Relaxed crystal structures

BSe (R3m), relaxed in r2SCAN+rVV10:
{"group": "R3m", "cell": {"a": 3.237, "c": 21.528}, "sites": [["B", "3a", 0, 0, 0.0412], ["B", "3a", 0, 0, 0.9618], ["Se", "3a", 0, 0, 0.7514], ["Se", "3a", 0, 0, 0.585]]}

BSe (C2/m), relaxed in r2SCAN+rVV10:
{"group": "C2/m", "cell": {"a": 14.946, "b": 3.251, "c": 8.794, "beta": 110.89}, "sites": [["B", "4i", 0.0548, 0, 0.0748], ["B", "4i", 0.2778, 0, 0.6933], ["B", "4i", 0.3596, 0, 0.6017], ["Se", "4i", 0.0479, 0, 0.3113], ["Se", "4i", 0.315, 0, 0.3506], ["Se", "4i", 0.3607, 0, 0.94]]}

BSe (Cmc21), relaxed in r2SCAN+rVV10:
{"group": "Cmc2_1", "cell": {"a": 3.249, "b": 18.582, "c": 13.199}, "sites": [["B", "4a", 0, 0.9293, 0.2674], ["B", "4a", 0, 0.8414, 0.2329], ["B", "4a", 0, 0.2062, 0.1814], ["B", "4a", 0, 0.5645, 0.3188], ["B", "4a", 0, 0.2083, 0.3092], ["B", "4a", 0, 0.5625, 0.1911], ["Se", "4a", 0, 0.0006, 0.1418], ["Se", "4a", 0, 0.7701, 0.3584], ["Se", "4a", 0, 0.113, 0.3899], ["Se", "4a", 0, 0.6578, 0.1103], ["Se", "4a", 0, 0.3143, 0.141], ["Se", "4a", 0, 0.4565, 0.3594]]}

BSe (Cmc21), relaxed in r2SCAN+D4:
{"group": "Cmc2_1", "cell": {"a": 3.247, "b": 18.574, "c": 13.28}, "sites": [["B", "4a", 0, 0.9293, 0.2671], ["B", "4a", 0, 0.8413, 0.2329], ["B", "4a", 0, 0.2062, 0.1817], ["B", "4a", 0, 0.5645, 0.3182], ["B", "4a", 0, 0.2082, 0.3086], ["B", "4a", 0, 0.5624, 0.1912], ["Se", "4a", 0, 0.0006, 0.1424], ["Se", "4a", 0, 0.7701, 0.3575], ["Se", "4a", 0, 0.113, 0.3889], ["Se", "4a", 0, 0.6577, 0.111], ["Se", "4a", 0, 0.3142, 0.1416], ["Se", "4a", 0, 0.4565, 0.3584]]}

AlSe (P-62c), relaxed in r2SCAN+rVV10:
{"group": "P-62c", "cell": {"a": 9.903, "c": 16.978}, "sites": [["Al", "4f", "1/3", "2/3", 0.3261], ["Al", "12i", 0.4783, 0.0958, 0.3261], ["Al", "12i", 0.1908, 0.2402, 0.3257], ["Se", "4f", "1/3", "2/3", 0.6052], ["Se", "12i", 0.8102, 0.7608, 0.3921], ["Se", "12i", 0.5231, 0.9039, 0.3944]]}

BSe (P-62c), relaxed in r2SCAN+rVV10:
{"group": "P-62c", "cell": {"a": 8.561, "c": 14.814}, "sites": [["B", "4f", "1/3", "2/3", 0.3077], ["B", "12i", 0.4766, 0.0954, 0.3077], ["B", "12i", 0.1904, 0.2385, 0.3077], ["Se", "4f", "1/3", "2/3", 0.6288], ["Se", "12i", 0.8099, 0.7616, 0.3707], ["Se", "12i", 0.5236, 0.9044, 0.3711]]}
